Relaxed structures from a DFT study of Co(CH2CHCH)(CO)3 adsorbed on Al/Co-terminated CoAl(110)

They can include metastable forms and reference structures, such as a clean host or a free molecule. Learned potentials proposed many of the starting structures, and made any amorphous part.

A slab (Al56C6Co57H4O3), relaxed in rev-vdW-DF2 with the first 56 atoms held:
126
Lattice="13.9062 0 0 -4.6354 11.472 0 0 0 25" pbc="T T F"
Al 0 0 6
Al 6.953 0 6
Co 4.635 0.819 6
Co 11.589 0.819 6
Al 2.318 1.639 6
Al 9.271 1.639 6
Co 0 2.458 6
Co 6.953 2.458 6
Al 4.635 3.278 6
Al 11.589 3.278 6
Co 2.318 4.097 6
Co 9.271 4.097 6
Al 0 4.917 6
Al 6.953 4.917 6
Co -2.318 5.736 6
Co 4.635 5.736 6
Al 2.318 6.555 6
Al 9.271 6.555 6
Co 0 7.375 6
Co 6.953 7.375 6
Al -2.318 8.194 6
Al 4.635 8.194 6
Co 2.318 9.014 6
Co 9.271 9.014 6
Al 0 9.833 6
Al 6.953 9.833 6
Co -2.318 10.653 6
Co 4.635 10.653 6
Al 3.477 0 8.007
Al 10.43 0 8.007
Co 1.159 0.819 8.007
Co 8.112 0.819 8.007
Al 5.794 1.639 8.007
Al 12.747 1.639 8.007
Co 3.477 2.458 8.007
Co 10.43 2.458 8.007
Al 1.159 3.278 8.007
Al 8.112 3.278 8.007
Co -1.159 4.097 8.007
Co 5.794 4.097 8.007
Al 3.477 4.917 8.007
Al 10.43 4.917 8.007
Co 1.159 5.736 8.007
Co 8.112 5.736 8.007
Al -1.159 6.555 8.007
Al 5.794 6.555 8.007
Co 3.477 7.375 8.007
Co 10.43 7.375 8.007
Al 1.159 8.194 8.007
Al 8.112 8.194 8.007
Co -1.159 9.014 8.007
Co 5.794 9.014 8.007
Al -3.477 9.833 8.007
Al 3.477 9.833 8.007
Co 1.159 10.653 8.007
Co 8.112 10.653 8.007
Co 4.644 0.821 9.992
Co 11.573 0.849 10.028
Al 2.332 1.639 10
Al 9.276 1.64 10.045
Co 0.004 2.465 9.997
Co 6.956 2.457 9.988
Al 4.635 3.277 10.012
Al 11.593 3.279 10.019
Co 2.319 4.101 9.986
Co 9.272 4.099 10.009
Al 0.001 4.913 10.022
Al 6.942 4.921 10.014
Co 4.628 5.733 9.989
Co 11.585 5.735 10.014
Al 2.312 6.555 10.006
Al 9.259 6.564 10.043
Co -0.006 7.372 9.995
Co 6.95 7.367 9.994
Al -2.318 8.193 10.033
Al 4.624 8.199 10.009
Co 2.313 9.012 9.993
Co 9.286 8.996 10.009
Al 0.005 9.834 10.016
Al 6.947 9.837 9.996
Co -2.306 10.647 9.992
Co 4.631 10.662 9.993
Al -4.623 11.463 10
Al 2.319 11.47 10.01
Co 1.21 0.819 11.917
Co 8.099 0.796 11.946
Co 3.486 2.453 11.934
Co 5.786 4.096 11.93
Co 1.163 5.742 11.933
Co 3.45 7.37 11.933
Co -1.149 9.023 11.939
Co 5.787 9.027 11.919
Co 8.102 10.635 11.91
Co 1.173 10.657 11.94
Al 12.842 1.55 12.038
Al 8.096 3.27 12.031
Co -1.166 4.052 12.02
Al 10.405 4.935 12.002
Al 3.503 0.003 12.138
Al 5.79 1.637 12.137
Co 10.489 2.474 12.137
Al 1.198 3.269 12.086
Al 3.472 4.913 12.128
Co 7.987 5.787 12.057
Al -1.155 6.547 12.095
Al 5.727 6.598 12.101
Co 10.436 7.416 12.104
Al 1.156 8.202 12.138
Al 8.075 8.234 12.09
Al 3.475 9.815 12.138
Al -3.487 9.875 12.109
Al 5.795 11.45 12.124
C 12.105 2.935 13.668
C 9.766 3.761 13.706
H -1.377 4.03 13.736
C 7.723 5.878 13.916
Co 9.619 5.944 13.979
C 10.381 7.682 13.977
C 10.741 2.814 14.127
H 12.789 2.256 14.213
H 8.787 3.533 14.169
O 6.876 5.897 14.753
O -3.231 8.511 14.779
H 10.498 2.033 14.855
C 9.836 5.738 15.708
O 9.998 5.57 16.839

A slab (Al56C6Co57H4O3, net moment 1.7 μB), relaxed in rev-vdW-DF2 with the first 56 atoms held:
126
Lattice="13.9062 0 0 -4.6354 11.472 0 0 0 25" pbc="T T F"
Al 0 0 6
Al 6.953 0 6
Co 4.635 0.819 6
Co 11.589 0.819 6
Al 2.318 1.639 6
Al 9.271 1.639 6
Co 0 2.458 6
Co 6.953 2.458 6
Al 4.635 3.278 6
Al 11.589 3.278 6
Co 2.318 4.097 6
Co 9.271 4.097 6
Al 0 4.917 6
Al 6.953 4.917 6
Co -2.318 5.736 6
Co 4.635 5.736 6
Al 2.318 6.555 6
Al 9.271 6.555 6
Co 0 7.375 6
Co 6.953 7.375 6
Al -2.318 8.194 6
Al 4.635 8.194 6
Co 2.318 9.014 6
Co 9.271 9.014 6
Al 0 9.833 6
Al 6.953 9.833 6
Co -2.318 10.653 6
Co 4.635 10.653 6
Al 3.477 0 8.007
Al 10.43 0 8.007
Co 1.159 0.819 8.007
Co 8.112 0.819 8.007
Al 5.794 1.639 8.007
Al 12.747 1.639 8.007
Co 3.477 2.458 8.007
Co 10.43 2.458 8.007
Al 1.159 3.278 8.007
Al 8.112 3.278 8.007
Co -1.159 4.097 8.007
Co 5.794 4.097 8.007
Al 3.477 4.917 8.007
Al 10.43 4.917 8.007
Co 1.159 5.736 8.007
Co 8.112 5.736 8.007
Al -1.159 6.555 8.007
Al 5.794 6.555 8.007
Co 3.477 7.375 8.007
Co 10.43 7.375 8.007
Al 1.159 8.194 8.007
Al 8.112 8.194 8.007
Co -1.159 9.014 8.007
Co 5.794 9.014 8.007
Al -3.477 9.833 8.007
Al 3.477 9.833 8.007
Co 1.159 10.653 8.007
Co 8.112 10.653 8.007
Al 6.937 0.018 10.026
Co 4.639 0.799 10.015
Co 11.588 0.818 9.992
Al 2.311 1.641 10.013
Al 9.265 1.655 10.023
Co 6.961 2.442 10.017
Co -0.001 2.453 9.993
Al 4.63 3.277 10.007
Al 11.595 3.284 10.01
Co 2.315 4.102 9.997
Co 9.278 4.097 9.991
Al 0.004 4.915 10.012
Al 6.955 4.913 10.008
Co -2.309 5.738 9.991
Co 4.631 5.748 10.007
Al 2.332 6.556 10.034
Al 9.282 6.553 10.005
Co 0 7.373 9.983
Co 6.945 7.388 10.01
Al -2.318 8.194 10.009
Al 4.644 8.192 10.021
Co 2.305 9.018 9.995
Co 9.269 9.017 9.994
Al -0.012 9.833 10.022
Al 6.958 9.828 10.017
Co -2.323 10.651 9.993
Co 4.643 10.664 9.997
Al 9.264 11.467 10.023
Co 1.143 0.817 11.942
Co 3.47 2.468 11.931
Co 10.45 2.482 11.929
Co -1.15 4.098 11.94
Co 5.786 4.083 11.928
Co 1.156 5.729 11.943
Co 8.141 5.723 11.925
Co 10.45 7.37 11.935
Co -1.181 9.008 11.933
Al 3.448 9.881 11.891
Al 10.427 0.041 12.018
Co 3.556 7.404 12.04
Al 1.139 8.157 12.035
Co 8.096 10.615 11.965
Al 3.432 0.03 12.102
Co 8.123 0.868 12.105
Al 12.754 1.646 12.122
Al 5.762 1.659 12.118
Al 1.161 3.273 12.138
Al 8.103 3.316 12.107
Al 3.482 4.916 12.134
Al 10.447 4.928 12.14
Al -1.158 6.545 12.135
Al 5.855 6.494 12.096
Al 8.16 8.137 12.076
Co 5.826 9.012 12.118
Al -3.485 9.83 12.13
Co 1.092 10.628 12.099
C 4.06 8.934 13.589
H 3.508 7.999 13.919
C 6.238 10.125 13.876
C 0.871 10.402 13.934
C 8.301 1.007 13.952
Co 2.774 10.758 13.967
C 5.425 8.939 14.064
H 5.716 11.064 14.147
H 7.241 10.118 14.322
H 5.797 8.117 14.686
O 8.69 1.718 14.822
O 0.068 10.205 14.786
C 2.987 10.472 15.69
O 3.169 10.239 16.805

A slab (Al56C6Co57H4O3), relaxed in rev-vdW-DF2 with the first 56 atoms held:
126
Lattice="13.9062 0 0 -4.6354 11.472 0 0 0 25" pbc="T T F"
Al 0 0 6
Al 6.953 0 6
Co 4.635 0.819 6
Co 11.589 0.819 6
Al 2.318 1.639 6
Al 9.271 1.639 6
Co 0 2.458 6
Co 6.953 2.458 6
Al 4.635 3.278 6
Al 11.589 3.278 6
Co 2.318 4.097 6
Co 9.271 4.097 6
Al 0 4.917 6
Al 6.953 4.917 6
Co -2.318 5.736 6
Co 4.635 5.736 6
Al 2.318 6.555 6
Al 9.271 6.555 6
Co 0 7.375 6
Co 6.953 7.375 6
Al -2.318 8.194 6
Al 4.635 8.194 6
Co 2.318 9.014 6
Co 9.271 9.014 6
Al 0 9.833 6
Al 6.953 9.833 6
Co -2.318 10.653 6
Co 4.635 10.653 6
Al 3.477 0 8.007
Al 10.43 0 8.007
Co 1.159 0.819 8.007
Co 8.112 0.819 8.007
Al 5.794 1.639 8.007
Al 12.747 1.639 8.007
Co 3.477 2.458 8.007
Co 10.43 2.458 8.007
Al 1.159 3.278 8.007
Al 8.112 3.278 8.007
Co -1.159 4.097 8.007
Co 5.794 4.097 8.007
Al 3.477 4.917 8.007
Al 10.43 4.917 8.007
Co 1.159 5.736 8.007
Co 8.112 5.736 8.007
Al -1.159 6.555 8.007
Al 5.794 6.555 8.007
Co 3.477 7.375 8.007
Co 10.43 7.375 8.007
Al 1.159 8.194 8.007
Al 8.112 8.194 8.007
Co -1.159 9.014 8.007
Co 5.794 9.014 8.007
Al -3.477 9.833 8.007
Al 3.477 9.833 8.007
Co 1.159 10.653 8.007
Co 8.112 10.653 8.007
Al 6.947 -0.001 10.01
Co 4.628 0.823 9.996
Co 11.576 0.814 9.995
Al 2.31 1.628 10.032
Al 9.259 1.648 10.028
Co 0.003 2.47 9.994
Co 6.947 2.454 9.993
Al 4.631 3.276 10.012
Al 11.576 3.298 10.03
Co 2.32 4.099 9.984
Co 9.277 4.079 10.013
Al 0.006 4.929 10.025
Al 6.946 4.913 10.009
Co -2.299 5.722 10.01
Co 4.635 5.734 9.994
Al 9.273 6.547 10.001
Al 2.328 6.562 10.012
Co 0.01 7.379 9.993
Co 6.95 7.376 9.994
Al -2.311 8.194 10.006
Al 4.642 8.196 10.024
Co 2.324 9.017 9.992
Co 9.261 9.028 10.008
Al 0.005 9.838 10.011
Al 6.956 9.826 10.019
Co -2.325 10.662 10.008
Co 4.637 10.653 9.993
Al 9.269 11.463 10.019
Co 8.083 0.808 11.932
Al 12.711 1.683 11.889
Co 3.47 2.462 11.941
Co 5.785 4.091 11.938
Co 8.109 5.718 11.925
Co 1.182 5.764 11.934
Co 3.487 7.379 11.945
Co 10.439 7.351 11.915
Co -1.137 9.016 11.934
Co 1.157 10.661 11.94
Al 10.395 0.018 12.028
Co 1.108 0.75 12.038
Al 1.186 3.298 12.047
Co 5.832 9.007 11.963
Al 5.778 1.639 12.138
Co 10.387 2.467 12.105
Al 8.074 3.287 12.111
Co -1.119 4.156 12.091
Al 3.487 4.924 12.132
Al 10.413 4.941 12.109
Al 5.8 6.543 12.134
Al -1.16 6.6 12.112
Al 8.15 8.129 12.078
Al 1.174 8.213 12.136
Al -3.436 9.755 12.095
Al 3.471 9.827 12.121
Co 8.107 10.615 12.12
Al -1.158 11.465 12.129
C 13.427 0.779 13.566
H 0.601 0.979 13.877
C 6.946 10.608 13.893
C 10.243 2.433 13.985
Co 12.144 2.591 13.975
C -0.992 4.326 13.966
C 8.336 10.974 14.063
H 6.238 11.419 14.157
H 6.617 9.662 14.342
H 8.995 10.349 14.677
O 9.418 2.356 14.837
O -0.64 5.101 14.796
C 12.349 2.312 15.693
O 12.509 2.087 16.814

A slab (Al56C6Co57H4O3), relaxed in rev-vdW-DF2 with the first 56 atoms held:
126
Lattice="13.9062 0 0 -4.6354 11.472 0 0 0 25" pbc="T T F"
Al 0 0 6
Al 6.953 0 6
Co 4.635 0.819 6
Co 11.589 0.819 6
Al 2.318 1.639 6
Al 9.271 1.639 6
Co 0 2.458 6
Co 6.953 2.458 6
Al 4.635 3.278 6
Al 11.589 3.278 6
Co 2.318 4.097 6
Co 9.271 4.097 6
Al 0 4.917 6
Al 6.953 4.917 6
Co -2.318 5.736 6
Co 4.635 5.736 6
Al 2.318 6.555 6
Al 9.271 6.555 6
Co 0 7.375 6
Co 6.953 7.375 6
Al -2.318 8.194 6
Al 4.635 8.194 6
Co 2.318 9.014 6
Co 9.271 9.014 6
Al 0 9.833 6
Al 6.953 9.833 6
Co -2.318 10.653 6
Co 4.635 10.653 6
Al 3.477 0 8.007
Al 10.43 0 8.007
Co 1.159 0.819 8.007
Co 8.112 0.819 8.007
Al 5.794 1.639 8.007
Al 12.747 1.639 8.007
Co 3.477 2.458 8.007
Co 10.43 2.458 8.007
Al 1.159 3.278 8.007
Al 8.112 3.278 8.007
Co -1.159 4.097 8.007
Co 5.794 4.097 8.007
Al 3.477 4.917 8.007
Al 10.43 4.917 8.007
Co 1.159 5.736 8.007
Co 8.112 5.736 8.007
Al -1.159 6.555 8.007
Al 5.794 6.555 8.007
Co 3.477 7.375 8.007
Co 10.43 7.375 8.007
Al 1.159 8.194 8.007
Al 8.112 8.194 8.007
Co -1.159 9.014 8.007
Co 5.794 9.014 8.007
Al -3.477 9.833 8.007
Al 3.477 9.833 8.007
Co 1.159 10.653 8.007
Co 8.112 10.653 8.007
Al 6.948 -0.001 10.033
Co 4.652 0.815 10
Co 11.587 0.824 9.996
Al 2.32 1.637 10.009
Al 9.271 1.642 10.013
Co 6.959 2.45 9.998
Co -0.005 2.464 10.003
Al 4.639 3.282 9.99
Al 11.589 3.281 10.024
Co 2.299 4.109 10.011
Co 9.276 4.099 9.995
Al -0.011 4.909 10.002
Al 6.955 4.913 10.024
Co -2.317 5.739 9.998
Co 4.638 5.761 10.043
Al 2.321 6.534 10.012
Al 9.268 6.56 9.998
Co -0.001 7.371 10.012
Co 6.944 7.371 10.018
Al -2.327 8.208 10.026
Al 4.646 8.204 9.994
Co 2.315 8.999 9.994
Co 9.269 9.016 9.995
Al 0.002 9.842 9.996
Al 6.957 9.838 10.012
Co -2.308 10.639 10.012
Co 4.63 10.657 9.992
Al 9.266 11.47 10
Co 1.118 0.792 11.925
Co 3.522 2.492 11.919
Co 10.429 2.464 11.943
Co 5.766 4.062 11.922
Co 8.145 5.753 11.929
Co 10.39 7.37 11.936
Co 5.786 9.029 11.909
Co 8.124 10.668 11.94
Co 8.122 0.828 11.952
Co -1.102 4.143 12.006
Al -1.234 6.644 12.043
Co 3.533 7.412 11.979
Al 1.21 8.096 12.015
Co -1.093 9.093 12.026
Co 1.037 10.578 12.043
Al 10.441 0.002 12.125
Al 3.424 0.111 12.087
Al 12.738 1.65 12.143
Al 1.22 3.178 12.097
Al 8.1 3.296 12.126
Al 3.449 4.906 12.12
Al 10.434 4.91 12.137
Co 1.034 5.642 12.07
Al 8.104 8.216 12.124
Al -3.476 9.827 12.13
Al 3.429 9.867 12.068
Al 5.802 1.603 12.159
Al 5.872 6.491 12.287
C 0.049 5.015 13.449
C 0.325 9.437 13.419
H -0.881 9.374 13.62
C 4.089 7.093 13.71
Co 2.348 7.134 14.073
O 5.215 6.847 14.189
O -0.271 4.844 14.584
C 0.841 8.771 14.582
H 2.826 9.631 14.725
C 2.159 8.858 15.124
H 0.108 8.218 15.185
C 2.33 6.095 15.481
H 2.276 8.684 16.195
O 2.398 5.407 16.406
